Relaxed structures from a DFT study of an adlayer of atomic H on Ni-terminated δ-Ni2Si(100) (axes b < a < c)

They can include metastable forms and reference structures, such as a clean host or a free molecule. Learned potentials proposed many of the starting structures, and made any amorphous part.

A slab (H8Ni48Si24), relaxed in rev-vdW-DF2 with the first 32 atoms held:
80
Lattice="10.2355 0 0 -0.551 10.2207 0 0 0 22.5" pbc="T T F"
Ni 0.311 1.679 6
Ni 7.85 4.234 6
Ni 5.154 6.789 6
Ni 2.457 9.344 6
Ni 4.737 0.949 6.646
Ni 2.041 3.504 6.646
Ni 9.58 6.059 6.646
Ni 6.883 8.614 6.646
Si 9.008 0.055 6.872
Si 6.311 2.61 6.872
Si 3.615 5.165 6.872
Si 0.918 7.72 6.872
Si 2.542 1.332 7.232
Si -0.155 3.887 7.232
Si 7.384 6.443 7.232
Si 4.687 8.998 7.232
Ni 8.507 2.226 7.459
Ni 5.81 4.782 7.459
Ni 3.114 7.337 7.459
Ni 0.417 9.892 7.459
Ni 6.777 0.401 8.104
Ni 4.081 2.956 8.104
Ni 1.384 5.511 8.104
Ni 8.923 8.067 8.104
Ni 0.762 2.154 8.508
Ni 8.3 4.709 8.508
Ni 5.604 7.264 8.508
Ni 2.907 9.819 8.508
Ni 9.268 0.329 9.154
Ni 6.571 2.884 9.154
Ni 3.874 5.439 9.154
Ni 1.178 7.994 9.154
Si 4.998 1.21 9.335
Si 2.293 3.77 9.299
Si 9.826 6.333 9.335
Si 7.136 8.882 9.356
Si 8.761 2.491 9.775
Si 6.059 5.041 9.753
Si 3.359 7.599 9.753
Si 0.668 10.16 9.775
Ni 2.799 1.593 9.956
Ni 0.091 4.158 9.956
Ni 7.61 6.694 9.957
Ni 4.926 9.237 9.957
Ni 7.226 0.854 10.501
Ni 4.554 3.431 10.548
Ni 1.833 6.01 10.548
Ni 9.351 8.539 10.501
Ni 5.118 6.751 11.031
Ni 0.331 1.699 11.095
Ni 7.822 4.237 11.066
Ni 2.461 9.316 11.066
Ni 2.039 3.502 11.506
Ni 4.726 0.904 11.568
Ni 9.536 6.046 11.568
Ni 6.845 8.574 11.613
Si 8.957 0.001 12.079
Si 6.255 2.561 12.078
Si 3.573 5.121 12.069
Si 0.872 7.662 12.077
Si 2.54 1.319 12.313
Si -0.168 3.885 12.313
Si 7.368 6.448 12.305
Si 4.694 8.982 12.306
Ni 8.479 2.207 12.357
Ni 0.399 9.863 12.357
Ni 5.774 4.754 12.563
Ni 3.088 7.299 12.563
Ni 6.81 0.435 12.923
Ni 4.074 2.955 12.914
Ni 1.383 5.505 12.914
Ni 8.955 8.101 12.923
H 6.619 5.664 13.587
H 3.951 8.192 13.587
H 7.839 1.489 13.68
H -0.283 9.185 13.68
H 3.101 2.003 13.79
H 5.013 3.984 13.808
H 0.485 4.481 13.79
H 2.36 6.498 13.808

A slab (H12Ni48Si24), relaxed in rev-vdW-DF2 with the first 32 atoms held:
84
Lattice="10.2355 0 0 -0.551 10.2207 0 0 0 22.5" pbc="T T F"
Ni 0.311 1.679 6
Ni 7.85 4.234 6
Ni 5.154 6.789 6
Ni 2.457 9.344 6
Ni 4.737 0.949 6.646
Ni 2.041 3.504 6.646
Ni 9.58 6.059 6.646
Ni 6.883 8.614 6.646
Si 9.008 0.055 6.872
Si 6.311 2.61 6.872
Si 3.615 5.165 6.872
Si 0.918 7.72 6.872
Si 2.542 1.332 7.232
Si -0.155 3.887 7.232
Si 7.384 6.443 7.232
Si 4.687 8.998 7.232
Ni 8.507 2.226 7.459
Ni 5.81 4.782 7.459
Ni 3.114 7.337 7.459
Ni 0.417 9.892 7.459
Ni 6.777 0.401 8.104
Ni 4.081 2.956 8.104
Ni 1.384 5.511 8.104
Ni 8.923 8.067 8.104
Ni 0.762 2.154 8.508
Ni 8.3 4.709 8.508
Ni 5.604 7.264 8.508
Ni 2.907 9.819 8.508
Ni 9.268 0.329 9.154
Ni 6.571 2.884 9.154
Ni 3.874 5.439 9.154
Ni 1.178 7.994 9.154
Si 4.989 1.214 9.321
Si 2.292 3.769 9.32
Si 9.831 6.324 9.321
Si 7.134 8.879 9.32
Si 8.761 2.495 9.747
Si 6.064 5.05 9.747
Si 3.368 7.605 9.747
Si 0.671 10.16 9.747
Ni 2.782 1.585 9.975
Ni 0.085 4.141 9.975
Ni 7.624 6.696 9.975
Ni 4.927 9.251 9.975
Ni 7.242 0.891 10.539
Ni 4.545 3.447 10.539
Ni 1.849 6.002 10.539
Ni 9.387 8.557 10.539
Ni 0.273 1.639 11.054
Ni 7.812 4.194 11.053
Ni 5.116 6.749 11.054
Ni 2.419 9.305 11.053
Ni 4.683 0.892 11.538
Ni 1.986 3.447 11.537
Ni 9.525 6.002 11.538
Ni 6.829 8.557 11.537
Si 6.244 2.539 12.047
Si 3.547 5.094 12.048
Si 0.851 7.649 12.046
Si 8.39 10.204 12.048
Si 2.526 1.316 12.354
Si -0.17 3.871 12.354
Si 7.369 6.426 12.354
Si 4.672 8.981 12.354
Ni 8.461 2.177 12.531
Ni 5.764 4.733 12.531
Ni 3.068 7.288 12.531
Ni 0.37 9.843 12.531
Ni 6.764 0.386 12.895
Ni 4.067 2.942 12.895
Ni 1.371 5.497 12.895
Ni 8.909 8.052 12.895
H 1.717 0.461 13.594
H 9.254 3.017 13.594
H 6.56 5.57 13.594
H 3.861 8.128 13.594
H 7.713 1.392 13.782
H 3.199 2.026 13.844
H 5.019 3.945 13.782
H 0.504 4.581 13.845
H 2.321 6.503 13.782
H 8.041 7.136 13.844
H -0.374 9.055 13.782
H 5.345 9.69 13.844

A slab (H12Ni48Si24), relaxed in rev-vdW-DF2 with the first 32 atoms held:
84
Lattice="10.2355 0 0 -0.551 10.2207 0 0 0 22.5" pbc="T T F"
Ni 0.311 1.679 6
Ni 7.85 4.234 6
Ni 5.154 6.789 6
Ni 2.457 9.344 6
Ni 4.737 0.949 6.646
Ni 2.041 3.504 6.646
Ni 9.58 6.059 6.646
Ni 6.883 8.614 6.646
Si 9.008 0.055 6.872
Si 6.311 2.61 6.872
Si 3.615 5.165 6.872
Si 0.918 7.72 6.872
Si 2.542 1.332 7.232
Si -0.155 3.887 7.232
Si 7.384 6.443 7.232
Si 4.687 8.998 7.232
Ni 8.507 2.226 7.459
Ni 5.81 4.782 7.459
Ni 3.114 7.337 7.459
Ni 0.417 9.892 7.459
Ni 6.777 0.401 8.104
Ni 4.081 2.956 8.104
Ni 1.384 5.511 8.104
Ni 8.923 8.067 8.104
Ni 0.762 2.154 8.508
Ni 8.3 4.709 8.508
Ni 5.604 7.264 8.508
Ni 2.907 9.819 8.508
Ni 9.268 0.329 9.154
Ni 6.571 2.884 9.154
Ni 3.874 5.439 9.154
Ni 1.178 7.994 9.154
Si 4.988 1.214 9.32
Si 2.292 3.768 9.319
Si 9.83 6.324 9.319
Si 7.133 8.88 9.319
Si 8.761 2.495 9.747
Si 6.065 5.05 9.747
Si 3.368 7.605 9.747
Si 0.671 10.161 9.747
Ni 2.782 1.585 9.975
Ni 0.085 4.141 9.973
Ni 7.624 6.696 9.973
Ni 4.927 9.251 9.975
Ni 7.242 0.892 10.538
Ni 4.546 3.446 10.538
Ni 1.849 6.001 10.537
Ni 9.387 8.557 10.538
Ni 0.276 1.642 11.053
Ni 7.815 4.197 11.053
Ni 5.119 6.752 11.053
Ni 2.422 9.308 11.052
Ni 4.686 0.894 11.538
Ni 1.989 3.449 11.537
Ni 9.528 6.005 11.537
Ni 6.832 8.56 11.537
Si 6.247 2.542 12.047
Si 3.55 5.097 12.046
Si 0.854 7.652 12.045
Si 8.393 10.207 12.046
Si 2.53 1.319 12.354
Si -0.167 3.874 12.355
Si 7.372 6.429 12.353
Si 4.676 8.985 12.355
Ni 8.463 2.181 12.53
Ni 5.767 4.736 12.532
Ni 3.071 7.291 12.529
Ni 0.374 9.845 12.53
Ni 6.767 0.39 12.895
Ni 4.07 2.945 12.896
Ni 1.374 5.501 12.895
Ni 8.913 8.056 12.895
H 1.719 0.463 13.594
H 9.26 3.019 13.594
H 6.561 5.576 13.594
H 3.865 8.13 13.594
H 7.719 1.394 13.781
H 3.206 2.03 13.847
H 5.024 3.946 13.783
H 0.506 4.589 13.846
H 2.325 6.507 13.781
H 8.048 7.14 13.846
H -0.37 9.059 13.782
H 5.351 9.697 13.847

A slab (H12Ni48Si24), relaxed in rev-vdW-DF2 with the first 32 atoms held:
84
Lattice="10.2355 0 0 -0.551 10.2207 0 0 0 22.5" pbc="T T F"
Ni 0.311 1.679 6
Ni 7.85 4.234 6
Ni 5.154 6.789 6
Ni 2.457 9.344 6
Ni 4.737 0.949 6.646
Ni 2.041 3.504 6.646
Ni 9.58 6.059 6.646
Ni 6.883 8.614 6.646
Si 9.008 0.055 6.872
Si 6.311 2.61 6.872
Si 3.615 5.165 6.872
Si 0.918 7.72 6.872
Si 2.542 1.332 7.232
Si -0.155 3.887 7.232
Si 7.384 6.443 7.232
Si 4.687 8.998 7.232
Ni 8.507 2.226 7.459
Ni 5.81 4.782 7.459
Ni 3.114 7.337 7.459
Ni 0.417 9.892 7.459
Ni 6.777 0.401 8.104
Ni 4.081 2.956 8.104
Ni 1.384 5.511 8.104
Ni 8.923 8.067 8.104
Ni 0.762 2.154 8.508
Ni 8.3 4.709 8.508
Ni 5.604 7.264 8.508
Ni 2.907 9.819 8.508
Ni 9.268 0.329 9.154
Ni 6.571 2.884 9.154
Ni 3.874 5.439 9.154
Ni 1.178 7.994 9.154
Si 4.993 1.218 9.34
Si 2.295 3.768 9.324
Si 9.828 6.324 9.322
Si 7.14 8.884 9.361
Si 8.764 2.506 9.749
Si 6.065 5.053 9.739
Si 3.362 7.603 9.738
Si 0.682 10.164 9.729
Ni 2.799 1.585 9.992
Ni 0.09 4.147 9.979
Ni 7.616 6.709 10.003
Ni 4.932 9.246 9.952
Ni 7.228 0.915 10.525
Ni 9.406 8.55 10.549
Ni 4.561 3.448 10.559
Ni 1.848 6.005 10.556
Ni 0.325 1.665 11.028
Ni 7.809 4.218 11.062
Ni 5.074 6.728 11.052
Ni 2.415 9.292 11.053
Ni 2.009 3.465 11.542
Ni 9.549 6.026 11.545
Ni 4.705 0.889 11.588
Ni 6.782 8.521 11.63
Si 8.99 0.039 11.877
Si 6.254 2.52 12.096
Si 3.559 5.106 12.074
Si 0.845 7.656 12.085
Si 7.386 6.358 12.35
Si 4.592 8.971 12.262
Si 2.531 1.319 12.361
Si -0.145 3.891 12.36
Ni 8.491 2.195 12.475
Ni 0.366 9.847 12.53
Ni 5.769 4.717 12.569
Ni 3.047 7.29 12.597
Ni 6.836 0.322 12.903
Ni 4.062 2.943 12.92
Ni 1.39 5.496 12.927
Ni 8.841 8.084 12.921
H 7.123 9.044 13.203
H 1.709 0.474 13.596
H 9.292 2.993 13.569
H 6.52 5.612 13.621
H 3.926 8.181 13.598
H 7.879 1.327 13.699
H 4.996 3.962 13.816
H 2.308 6.501 13.85
H 8.287 6.901 13.811
H -0.372 9.059 13.78
H 3.154 2.079 13.865
H 0.468 4.619 13.863

A slab (H12Ni48Si24), relaxed in rev-vdW-DF2 with the first 32 atoms held:
84
Lattice="10.2355 0 0 -0.551 10.2207 0 0 0 22.5" pbc="T T F"
Ni 0.311 1.679 6
Ni 7.85 4.234 6
Ni 5.154 6.789 6
Ni 2.457 9.344 6
Ni 4.737 0.949 6.646
Ni 2.041 3.504 6.646
Ni 9.58 6.059 6.646
Ni 6.883 8.614 6.646
Si 9.008 0.055 6.872
Si 6.311 2.61 6.872
Si 3.615 5.165 6.872
Si 0.918 7.72 6.872
Si 2.542 1.332 7.232
Si -0.155 3.887 7.232
Si 7.384 6.443 7.232
Si 4.687 8.998 7.232
Ni 8.507 2.226 7.459
Ni 5.81 4.782 7.459
Ni 3.114 7.337 7.459
Ni 0.417 9.892 7.459
Ni 6.777 0.401 8.104
Ni 4.081 2.956 8.104
Ni 1.384 5.511 8.104
Ni 8.923 8.067 8.104
Ni 0.762 2.154 8.508
Ni 8.3 4.709 8.508
Ni 5.604 7.264 8.508
Ni 2.907 9.819 8.508
Ni 9.268 0.329 9.154
Ni 6.571 2.884 9.154
Ni 3.874 5.439 9.154
Ni 1.178 7.994 9.154
Si 4.992 1.213 9.325
Si 2.289 3.769 9.322
Si 7.139 8.884 9.341
Si 9.836 6.329 9.361
Si 8.762 2.497 9.739
Si 6.059 5.048 9.737
Si 3.379 7.609 9.728
Si 0.675 10.172 9.748
Ni 2.787 1.592 9.979
Ni 0.077 4.154 10.002
Ni 7.628 6.691 9.953
Ni 4.945 9.251 9.993
Ni 9.375 8.58 10.526
Ni 7.258 0.893 10.559
Ni 4.545 3.45 10.555
Ni 1.867 5.995 10.55
Ni 2.47 9.331 11.029
Ni 0.27 1.663 11.063
Ni 7.771 4.174 11.052
Ni 5.112 6.736 11.053
Ni 4.705 0.911 11.543
Ni 2.01 3.471 11.545
Ni 9.479 5.966 11.628
Ni 6.851 8.555 11.588
Si 0.901 7.705 11.88
Si 6.256 2.551 12.074
Si 3.542 5.101 12.084
Si 8.4 10.186 12.097
Si -0.153 3.802 12.349
Si 7.289 6.416 12.263
Si 2.551 1.336 12.36
Si 4.677 8.985 12.362
Ni 3.063 7.29 12.53
Ni 0.401 9.86 12.477
Ni 8.466 2.162 12.569
Ni 5.743 4.735 12.598
Ni 6.758 0.389 12.92
Ni 4.087 2.941 12.926
Ni 1.298 5.53 12.92
Ni 8.981 7.989 12.905
H 9.824 6.487 13.201
H 1.76 0.435 13.57
H 9.213 3.064 13.62
H 6.625 5.626 13.599
H 3.862 8.134 13.595
H -0.211 8.994 13.701
H 7.69 1.409 13.817
H 5.004 3.943 13.849
H 0.754 4.344 13.811
H 2.319 6.501 13.779
H 3.151 2.075 13.861
H 5.291 9.75 13.864

A slab (H14Ni48Si24), relaxed in rev-vdW-DF2 with the first 32 atoms held:
86
Lattice="10.2355 0 0 -0.551 10.2207 0 0 0 22.5" pbc="T T F"
Ni 0.311 1.679 6
Ni 7.85 4.234 6
Ni 5.154 6.789 6
Ni 2.457 9.344 6
Ni 4.737 0.949 6.646
Ni 2.041 3.504 6.646
Ni 9.58 6.059 6.646
Ni 6.883 8.614 6.646
Si 9.008 0.055 6.872
Si 6.311 2.61 6.872
Si 3.615 5.165 6.872
Si 0.918 7.72 6.872
Si 2.542 1.332 7.232
Si -0.155 3.887 7.232
Si 7.384 6.443 7.232
Si 4.687 8.998 7.232
Ni 8.507 2.226 7.459
Ni 5.81 4.782 7.459
Ni 3.114 7.337 7.459
Ni 0.417 9.892 7.459
Ni 6.777 0.401 8.104
Ni 4.081 2.956 8.104
Ni 1.384 5.511 8.104
Ni 8.923 8.067 8.104
Ni 0.762 2.154 8.508
Ni 8.3 4.709 8.508
Ni 5.604 7.264 8.508
Ni 2.907 9.819 8.508
Ni 9.268 0.329 9.154
Ni 6.571 2.884 9.154
Ni 3.874 5.439 9.154
Ni 1.178 7.994 9.154
Si 4.991 1.216 9.339
Si 2.292 3.769 9.325
Si 9.833 6.326 9.339
Si 7.134 8.879 9.324
Si 8.771 2.494 9.731
Si 6.063 5.06 9.731
Si 3.378 7.604 9.731
Si 0.67 10.17 9.731
Ni 2.787 1.586 9.988
Ni 0.086 4.146 9.988
Ni 7.63 6.697 9.988
Ni 4.928 9.256 9.987
Ni 7.262 0.883 10.551
Ni 4.536 3.466 10.551
Ni 1.868 5.994 10.55
Ni 9.378 8.576 10.55
Ni 7.809 4.19 11.031
Ni 2.416 9.301 11.031
Ni 0.279 1.644 11.08
Ni 5.121 6.755 11.08
Ni 4.646 0.852 11.579
Ni 2.012 3.473 11.553
Ni 9.488 5.962 11.579
Ni 6.854 8.584 11.553
Si 6.29 2.587 11.9
Si 0.897 7.698 11.9
Si 3.536 5.082 12.088
Si 8.379 10.193 12.088
Si 2.455 1.319 12.342
Si -0.164 3.8 12.342
Si 7.297 6.429 12.342
Si 4.679 8.911 12.342
Ni 8.454 2.151 12.553
Ni 5.737 4.725 12.553
Ni 3.061 7.261 12.553
Ni 0.345 9.835 12.553
Ni 6.657 0.427 12.919
Ni 4.113 2.837 12.919
Ni 1.263 5.538 12.919
Ni 8.955 7.948 12.919
H 5.138 1.371 13.159
H -0.255 6.482 13.159
H 1.776 0.381 13.608
H 9.172 3.072 13.608
H 6.618 5.492 13.608
H 3.779 8.182 13.608
H 7.701 1.356 13.793
H 2.971 2.215 13.816
H 4.983 3.931 13.793
H 0.704 4.364 13.815
H 2.308 6.467 13.793
H 7.812 7.327 13.815
H -0.409 9.041 13.793
H 5.547 9.473 13.815

A slab (H14Ni48Si24), relaxed in rev-vdW-DF2 with the first 32 atoms held:
86
Lattice="10.2355 0 0 -0.551 10.2207 0 0 0 22.5" pbc="T T F"
Ni 0.311 1.679 6
Ni 7.85 4.234 6
Ni 5.154 6.789 6
Ni 2.457 9.344 6
Ni 4.737 0.949 6.646
Ni 2.041 3.504 6.646
Ni 9.58 6.059 6.646
Ni 6.883 8.614 6.646
Si 9.008 0.055 6.872
Si 6.311 2.61 6.872
Si 3.615 5.165 6.872
Si 0.918 7.72 6.872
Si 2.542 1.332 7.232
Si -0.155 3.887 7.232
Si 7.384 6.443 7.232
Si 4.687 8.998 7.232
Ni 8.507 2.226 7.459
Ni 5.81 4.782 7.459
Ni 3.114 7.337 7.459
Ni 0.417 9.892 7.459
Ni 6.777 0.401 8.104
Ni 4.081 2.956 8.104
Ni 1.384 5.511 8.104
Ni 8.923 8.067 8.104
Ni 0.762 2.154 8.508
Ni 8.3 4.709 8.508
Ni 5.604 7.264 8.508
Ni 2.907 9.819 8.508
Ni 9.268 0.329 9.154
Ni 6.571 2.884 9.154
Ni 3.874 5.439 9.154
Ni 1.178 7.994 9.154
Si 4.989 1.214 9.325
Si 2.294 3.771 9.34
Si 9.831 6.324 9.325
Si 7.136 8.881 9.34
Si 8.759 2.504 9.732
Si 6.073 5.048 9.732
Si 3.366 7.614 9.732
Si 0.68 10.158 9.732
Ni 2.782 1.59 9.989
Ni 0.09 4.142 9.989
Ni 7.625 6.7 9.989
Ni 4.932 9.251 9.989
Ni 7.232 0.911 10.549
Ni 4.564 3.438 10.55
Ni 1.839 6.02 10.551
Ni 9.406 8.547 10.55
Ni 0.269 1.635 11.031
Ni 5.111 6.745 11.031
Ni 7.817 4.199 11.079
Ni 2.424 9.309 11.079
Ni 4.708 0.918 11.553
Ni 1.949 3.407 11.58
Ni 9.551 6.029 11.554
Ni 6.792 8.517 11.579
Si 8.986 0.031 11.901
Si 3.592 5.141 11.902
Si 6.231 2.526 12.093
Si 0.839 7.637 12.094
Si 2.534 1.244 12.342
Si 9.993 3.875 12.342
Si 7.376 6.356 12.342
Si 4.601 8.984 12.341
Ni 8.435 2.17 12.55
Ni 5.757 4.708 12.551
Ni 3.042 7.28 12.552
Ni 0.365 9.817 12.552
Ni 6.809 0.284 12.918
Ni 3.964 2.982 12.919
Ni 1.418 5.394 12.92
Ni 8.803 8.094 12.919
H 2.447 3.932 13.159
H 7.291 9.045 13.161
H 1.634 0.518 13.607
H 9.311 2.94 13.607
H 6.476 5.629 13.607
H 3.923 8.047 13.607
H 7.691 1.372 13.793
H 3.405 1.803 13.813
H 5.002 3.921 13.794
H 0.273 4.768 13.813
H 2.297 6.484 13.795
H 8.249 6.917 13.816
H -0.393 9.034 13.794
H 5.113 9.883 13.812

A slab (H16Ni48Si24), relaxed in rev-vdW-DF2 with the first 32 atoms held:
88
Lattice="10.2355 0 0 -0.551 10.2207 0 0 0 22.5" pbc="T T F"
Ni 0.311 1.679 6
Ni 7.85 4.234 6
Ni 5.154 6.789 6
Ni 2.457 9.344 6
Ni 4.737 0.949 6.646
Ni 2.041 3.504 6.646
Ni 9.58 6.059 6.646
Ni 6.883 8.614 6.646
Si 9.008 0.055 6.872
Si 6.311 2.61 6.872
Si 3.615 5.165 6.872
Si 0.918 7.72 6.872
Si 2.542 1.332 7.232
Si -0.155 3.887 7.232
Si 7.384 6.443 7.232
Si 4.687 8.998 7.232
Ni 8.507 2.226 7.459
Ni 5.81 4.782 7.459
Ni 3.114 7.337 7.459
Ni 0.417 9.892 7.459
Ni 6.777 0.401 8.104
Ni 4.081 2.956 8.104
Ni 1.384 5.511 8.104
Ni 8.923 8.067 8.104
Ni 0.762 2.154 8.508
Ni 8.3 4.709 8.508
Ni 5.604 7.264 8.508
Ni 2.907 9.819 8.508
Ni 9.268 0.329 9.154
Ni 6.571 2.884 9.154
Ni 3.874 5.439 9.154
Ni 1.178 7.994 9.154
Si 4.988 1.217 9.333
Si 2.293 3.772 9.34
Si 9.831 6.327 9.333
Si 7.135 8.883 9.34
Si 6.079 5.058 9.704
Si 0.686 10.168 9.704
Si 8.745 2.491 9.759
Si 3.351 7.601 9.759
Ni 2.794 1.607 9.987
Ni 0.085 4.141 9.962
Ni 7.636 6.718 9.987
Ni 4.927 9.251 9.962
Ni 7.201 0.873 10.603
Ni 4.579 3.445 10.555
Ni 1.809 5.984 10.603
Ni 9.421 8.555 10.555
Ni 0.344 1.644 11.003
Ni 7.81 4.28 11.048
Ni 5.186 6.755 11.004
Ni 2.417 9.39 11.048
Ni 4.737 0.928 11.579
Ni 1.964 3.456 11.605
Ni 9.579 6.038 11.579
Ni 6.806 8.567 11.605
Si 9.02 0.035 11.863
Si 3.627 5.145 11.864
Si 6.244 2.572 12.047
Si 0.85 7.682 12.047
Si 2.551 1.276 12.341
Ni 8.463 2.187 12.294
Si 9.999 3.853 12.269
Si 7.393 6.387 12.341
Ni 3.07 7.297 12.296
Si 4.605 8.963 12.268
Ni 5.773 4.738 12.574
Ni 0.38 9.848 12.574
Ni 3.985 2.995 12.933
Ni 8.827 8.106 12.932
Ni 6.807 0.29 13.086
Ni 1.413 5.4 13.084
H 2.454 3.902 13.181
H 7.296 9.013 13.181
H 9.231 2.906 13.485
H 3.84 8.017 13.485
H 1.656 0.568 13.617
H 6.499 5.678 13.617
H 0.141 4.712 13.704
H 4.979 9.828 13.7
H 3.463 1.825 13.836
H 5.02 3.945 13.811
H 8.305 6.936 13.837
H -0.374 9.056 13.81
H 7.552 1.164 14.259
H 2.16 6.278 14.252
H 7.027 0.624 14.665
H 1.637 5.739 14.663

A slab (H16Ni48Si24), relaxed in rev-vdW-DF2 with the first 32 atoms held:
88
Lattice="10.2355 0 0 -0.551 10.2207 0 0 0 22.5" pbc="T T F"
Ni 0.311 1.679 6
Ni 7.85 4.234 6
Ni 5.154 6.789 6
Ni 2.457 9.344 6
Ni 4.737 0.949 6.646
Ni 2.041 3.504 6.646
Ni 9.58 6.059 6.646
Ni 6.883 8.614 6.646
Si 9.008 0.055 6.872
Si 6.311 2.61 6.872
Si 3.615 5.165 6.872
Si 0.918 7.72 6.872
Si 2.542 1.332 7.232
Si -0.155 3.887 7.232
Si 7.384 6.443 7.232
Si 4.687 8.998 7.232
Ni 8.507 2.226 7.459
Ni 5.81 4.782 7.459
Ni 3.114 7.337 7.459
Ni 0.417 9.892 7.459
Ni 6.777 0.401 8.104
Ni 4.081 2.956 8.104
Ni 1.384 5.511 8.104
Ni 8.923 8.067 8.104
Ni 0.762 2.154 8.508
Ni 8.3 4.709 8.508
Ni 5.604 7.264 8.508
Ni 2.907 9.819 8.508
Ni 9.268 0.329 9.154
Ni 6.571 2.884 9.154
Ni 3.874 5.439 9.154
Ni 1.178 7.994 9.154
Si 2.288 3.765 9.304
Si 7.13 8.875 9.304
Si 4.988 1.214 9.363
Si 9.83 6.324 9.362
Si 8.782 2.499 9.716
Si 6.067 5.071 9.716
Si 3.389 7.609 9.716
Si 0.674 10.181 9.716
Ni 2.79 1.587 10.013
Ni 0.086 4.149 10.012
Ni 7.633 6.697 10.013
Ni 4.928 9.26 10.013
Ni 7.298 0.873 10.554
Ni 4.524 3.501 10.554
Ni 1.905 5.983 10.554
Ni 9.366 8.612 10.554
Ni 7.799 4.18 11.033
Ni 2.406 9.29 11.033
Ni 0.27 1.635 11.091
Ni 5.112 6.745 11.091
Ni 2.05 3.514 11.538
Ni 6.892 8.624 11.539
Ni 4.603 0.807 11.636
Ni 9.445 5.917 11.636
Si 6.217 2.51 11.774
Si 0.823 7.62 11.774
Si 8.965 0.01 12.142
Si 3.572 5.12 12.142
Si 2.434 1.398 12.371
Si -0.083 3.784 12.371
Si 7.277 6.509 12.372
Si 4.759 8.894 12.372
Ni 8.432 2.222 12.591
H 7.344 3.7 12.632
Ni 5.81 4.707 12.591
Ni 3.039 7.332 12.591
H 1.951 8.81 12.632
Ni 0.416 9.817 12.591
Ni 6.673 0.452 12.923
Ni 4.136 2.855 12.922
Ni 1.28 5.562 12.922
Ni 8.979 7.965 12.923
H 5.104 1.336 13.182
H -0.288 6.447 13.182
H 1.667 0.558 13.642
H 9.356 2.971 13.642
H 6.508 5.67 13.642
H 3.962 8.081 13.641
H 7.655 1.419 13.821
H 2.991 2.307 13.847
H 5.049 3.888 13.82
H 0.793 4.389 13.848
H 2.262 6.528 13.82
H 7.835 7.416 13.848
H -0.343 8.997 13.821
H 5.635 9.499 13.847

A slab (H16Ni48Si24), relaxed in rev-vdW-DF2 with the first 32 atoms held:
88
Lattice="10.2355 0 0 -0.551 10.2207 0 0 0 22.5" pbc="T T F"
Ni 0.311 1.679 6
Ni 7.85 4.234 6
Ni 5.154 6.789 6
Ni 2.457 9.344 6
Ni 4.737 0.949 6.646
Ni 2.041 3.504 6.646
Ni 9.58 6.059 6.646
Ni 6.883 8.614 6.646
Si 9.008 0.055 6.872
Si 6.311 2.61 6.872
Si 3.615 5.165 6.872
Si 0.918 7.72 6.872
Si 2.542 1.332 7.232
Si -0.155 3.887 7.232
Si 7.384 6.443 7.232
Si 4.687 8.998 7.232
Ni 8.507 2.226 7.459
Ni 5.81 4.782 7.459
Ni 3.114 7.337 7.459
Ni 0.417 9.892 7.459
Ni 6.777 0.401 8.104
Ni 4.081 2.956 8.104
Ni 1.384 5.511 8.104
Ni 8.923 8.067 8.104
Ni 0.762 2.154 8.508
Ni 8.3 4.709 8.508
Ni 5.604 7.264 8.508
Ni 2.907 9.819 8.508
Ni 9.268 0.329 9.154
Ni 6.571 2.884 9.154
Ni 3.874 5.439 9.154
Ni 1.178 7.994 9.154
Si 2.283 3.76 9.318
Si 5 1.222 9.376
Si 9.838 6.336 9.376
Si 7.149 8.895 9.359
Si 6.062 5.054 9.699
Si 3.372 7.603 9.699
Si 8.748 2.503 9.754
Si 0.681 10.148 9.754
Ni 2.807 1.58 10.004
Ni 0.078 4.166 10.005
Ni 7.628 6.719 9.955
Ni 4.951 9.256 9.955
Ni 7.229 0.882 10.609
Ni 4.588 3.427 10.585
Ni 1.826 6.044 10.585
Ni 9.379 8.543 10.608
Ni 0.345 1.714 10.97
Ni 7.777 4.288 11.022
Ni 5.111 6.745 11.015
Ni 2.515 9.274 11.022
Ni 1.997 3.458 11.549
Ni 6.814 8.541 11.649
Ni 4.74 0.89 11.662
Ni 9.521 6.058 11.662
Si 9.022 0.07 11.947
Si 3.611 5.161 11.9
Si 6.268 2.571 12.079
Si 0.882 7.675 12.079
Si 7.272 6.364 12.232
Si 4.615 8.881 12.232
Ni 8.502 2.248 12.284
Ni 0.439 9.888 12.283
Si 2.567 1.31 12.351
Si -0.178 3.911 12.351
Ni 5.748 4.719 12.617
Ni 3.053 7.271 12.617
Ni 6.844 0.325 13.045
Ni 3.955 3.026 12.971
Ni 1.46 5.389 12.971
Ni 8.844 8.13 13.044
H 5.214 0.185 13.184
H 2.512 4.001 13.212
H 8.792 6.495 13.184
H 7.166 8.914 13.212
H 1.643 0.448 13.506
H 9.246 2.941 13.506
H 6.571 5.678 13.61
H 3.968 8.144 13.61
H 3.296 1.918 13.887
H 5.003 3.937 13.865
H 0.39 4.671 13.887
H 2.314 6.485 13.866
H 7.374 0.994 14.45
H 9.484 8.696 14.449
H 6.815 0.414 14.692
H 8.936 8.107 14.692
